Relaxed surfaces of TbCoRe (Cmcm)

Miller indices refer to the conventional cell with roughly a = 5.0 Å, b = 9.3 Å, c = 8.9 Å. A slab's termination, or an adsorbate's site, needn't be the most stable one. Unless it was free, the lattice is the bulk crystal's, which may come from another functional.

A (001) slab (16 Co, 16 Re and 16 Tb atoms, net moment 1.4 μB), relaxed in r2SCAN:
48
Lattice="5.3044 0 0 0.6178 8.802 0 0 0 33.1203" pbc="T T F"
Co 0.063 0.02 7.959
Tb 2.691 1.549 8.247
Tb 5.678 5.742 8.3
Re 5.346 1.472 9.873
Re 4.172 3.632 9.948
Re 2.987 5.814 9.946
Re 1.856 7.991 9.872
Co 4.446 8.011 9.851
Co 1.522 3.63 9.958
Tb 2.785 1.466 11.535
Tb 5.703 5.877 11.55
Co 0.02 0.009 12.111
Co 2.957 4.401 12.172
Tb 5.507 2.921 12.696
Tb 3.138 7.33 12.691
Co 1.445 0.768 14.342
Re 4.078 0.762 14.337
Re 2.911 2.957 14.344
Re 1.73 5.164 14.347
Co 4.405 5.17 14.35
Re 0.56 7.359 14.34
Tb 5.494 2.925 15.99
Tb 3.151 7.326 15.984
Co 0.003 0.002 16.554
Co 2.958 4.399 16.566
Tb 2.772 1.476 17.131
Tb 0.428 5.877 17.136
Re 5.355 1.444 18.777
Co 1.516 3.633 18.779
Re 4.187 3.639 18.784
Re 3.018 5.844 18.78
Re 1.849 8.039 18.773
Co 4.478 8.033 18.77
Tb 2.759 1.48 20.424
Tb 0.441 5.873 20.429
Co 0.004 0 20.948
Co 2.941 4.392 21.01
Tb 5.481 2.935 21.585
Tb 3.18 7.326 21.57
Co 1.439 0.771 23.162
Re 4.094 0.769 23.172
Re 2.92 2.929 23.247
Re 1.723 5.212 23.248
Re 0.592 7.389 23.174
Co 4.438 5.192 23.269
Tb 3.205 7.461 24.82
Tb 0.27 2.852 24.874
Co 2.898 4.381 25.162

A (001) slab (8 Co, 8 Re and 8 Tb atoms, net moment 0.9 μB), relaxed in r2SCAN with the first 12 atoms held:
24
Lattice="4.986 0 0 2.493 4.6821 0 0 0 32.5452" pbc="T T F"
Co 0 0 12.125
Tb 2.493 1.54 12.7
Co 4.986 1.636 14.343
Re 3.744 3.955 14.343
Re 6.228 3.955 14.343
Tb 2.493 1.54 15.985
Co 0 0 16.56
Tb 4.986 3.142 17.135
Re 1.251 0.727 18.778
Re 3.735 0.727 18.778
Co 2.493 3.046 18.778
Tb 4.986 3.142 20.42
Co 4.986 0.043 7.98
Tb 4.986 3.046 8.237
Re 1.274 0.706 9.91
Re 3.712 0.706 9.91
Co 2.493 3.013 9.899
Tb 4.986 3.13 11.552
Co 2.493 4.68 20.957
Tb 2.493 1.562 21.578
Co 4.986 1.649 23.202
Re 3.742 3.987 23.201
Re 6.23 3.987 23.201
Tb 2.493 1.629 24.796

A (010) slab (12 Co, 12 Re and 12 Tb atoms, net moment 1.5 μB), relaxed in r2SCAN:
36
Lattice="4.986 0 0 0 8.8701 0 0 0 28.0155" pbc="T T F"
Tb 2.493 4.844 7.684
Tb 2.493 8.461 7.684
Co 0 6.653 7.859
Re 1.265 2.218 8.702
Re 3.721 2.218 8.702
Co 0 4.447 9.32
Co 0 8.859 9.32
Re 1.264 6.653 9.998
Re 3.722 6.653 9.998
Tb 2.493 0.563 10.878
Tb 2.493 3.872 10.878
Co 0 2.218 10.996
Co 2.493 6.653 12.328
Tb 0 5.013 12.466
Tb 0 8.292 12.466
Re 1.244 2.218 13.296
Re 3.742 2.218 13.296
Co 2.493 0 14.008
Co 2.493 4.435 14.008
Re 1.244 6.653 14.719
Re 3.742 6.653 14.719
Tb 0 0.578 15.55
Tb 0 3.857 15.55
Co 2.493 2.218 15.688
Co 0 6.653 17.019
Tb 2.493 4.998 17.137
Tb 2.493 8.307 17.137
Re 1.264 2.218 18.017
Re 3.722 2.218 18.017
Co 0 0.012 18.696
Co 0 4.423 18.696
Re 1.265 6.653 19.314
Re 3.721 6.653 19.314
Co 0 2.218 20.157
Tb 2.493 0.409 20.331
Tb 2.493 4.026 20.331

A (021) slab (24 Co, 24 Re and 24 Tb atoms, net moment 0.9 μB), relaxed in r2SCAN:
72
Lattice="9.972 0 0 2.493 10.03 0 0 0 27.802" pbc="T T F"
Co 2.491 9.995 8.055
Tb 4.986 5.93 8.159
Tb 9.974 5.86 8.174
Co 9.971 2.558 8.383
Co 4.985 2.876 8.351
Tb 2.525 1.174 8.518
Tb 7.444 1.166 8.538
Re 3.76 8.384 9.401
Re 11.192 8.371 9.397
Re 6.21 8.389 9.485
Re 8.753 8.371 9.476
Co 2.496 6.143 9.805
Co 7.48 6.125 9.787
Re 1.238 3.819 10.118
Re 3.714 3.843 10.119
Re 6.257 3.84 10.122
Re 8.736 3.819 10.121
Tb 9.977 0.936 10.711
Tb 4.981 0.954 10.701
Tb 4.993 6.334 11.42
Tb 9.968 6.331 11.42
Co 4.998 9.504 11.439
Co 9.961 9.502 11.43
Co 2.497 2.179 11.792
Co 7.476 2.174 11.79
Co 2.493 4.886 12.226
Co 7.481 4.88 12.232
Tb 2.492 8.087 12.287
Tb 7.481 8.092 12.287
Tb 4.986 3.413 12.904
Tb 9.973 3.408 12.908
Re 1.242 0.577 13.51
Re 3.746 0.582 13.497
Re 6.229 0.579 13.492
Re 8.729 0.576 13.507
Co 4.974 8.295 13.9
Co 9.984 8.292 13.902
Re 3.736 5.981 14.295
Re 6.236 5.978 14.31
Re 8.719 5.975 14.305
Re 11.223 5.98 14.292
Tb 2.492 3.149 14.894
Tb 7.479 3.144 14.898
Tb 2.494 8.5 15.515
Tb 7.477 8.495 15.515
Co 4.984 1.677 15.57
Co 9.972 1.671 15.576
Co 4.989 4.383 16.012
Co 9.968 4.378 16.01
Tb 2.497 0.225 16.382
Tb 7.472 0.223 16.382
Co 4.997 7.085 16.372
Co 9.96 7.083 16.363
Tb 2.488 5.621 17.091
Tb 7.484 5.603 17.101
Re 1.255 2.738 17.684
Re 3.729 2.738 17.681
Re 6.208 2.717 17.68
Re 8.751 2.714 17.683
Co 4.985 0.432 18.015
Co 9.969 0.414 17.997
Re 6.205 8.216 18.326
Re 8.748 8.198 18.317
Re 3.766 8.216 18.405
Re 11.198 8.203 18.401
Tb 5.02 5.391 19.264
Tb 9.94 5.383 19.284
Co 2.494 3.999 19.419
Co 7.48 3.681 19.451
Tb 7.479 0.627 19.643
Tb 2.491 0.696 19.628
Co 2.495 6.592 19.747

A (011) slab (16 Co, 16 Re and 16 Tb atoms, net moment 1 μB), relaxed in r2SCAN:
48
Lattice="4.986 0 0 0 12.8984 0 0 0 27.9922" pbc="T T F"
Tb 0 12.528 7.781
Re 1.254 2.355 8.245
Re 3.732 2.355 8.245
Tb 2.493 5.13 8.387
Co 0 9.529 8.949
Co 2.493 0.394 9.275
Co 0 6.786 9.338
Tb 2.493 8.338 9.561
Co 0 4.073 9.702
Re 1.248 11.234 10.261
Re 3.738 11.234 10.261
Tb 0 1.104 10.726
Tb 2.493 3.022 10.964
Re 1.264 5.79 11.232
Re 3.722 5.79 11.232
Tb 0 8.673 11.687
Co 2.493 0.01 11.96
Co 2.493 10.193 12.345
Co 0 3.765 12.424
Co 2.493 7.482 12.804
Tb 0 11.712 13.028
Re 1.249 1.708 13.555
Re 3.737 1.708 13.555
Tb 2.493 4.49 13.885
Tb 0 6.406 14.108
Re 1.244 9.188 14.437
Re 3.742 9.188 14.437
Tb 2.493 12.082 14.964
Co 0 3.414 15.189
Co 0 0.703 15.647
Co 2.493 7.131 15.568
Co 0 10.886 16.033
Tb 2.493 2.223 16.305
Re 1.229 5.106 16.76
Re 3.757 5.106 16.76
Tb 0 7.874 17.028
Tb 2.493 9.792 17.266
Re 1.245 12.561 17.731
Re 3.741 12.561 17.731
Co 2.493 6.823 18.29
Tb 0 2.559 18.432
Co 2.493 4.11 18.654
Co 0 10.502 18.718
Co 2.493 1.367 19.043
Tb 0 5.766 19.606
Re 1.239 8.541 19.747
Re 3.747 8.541 19.747
Tb 2.493 11.267 20.211
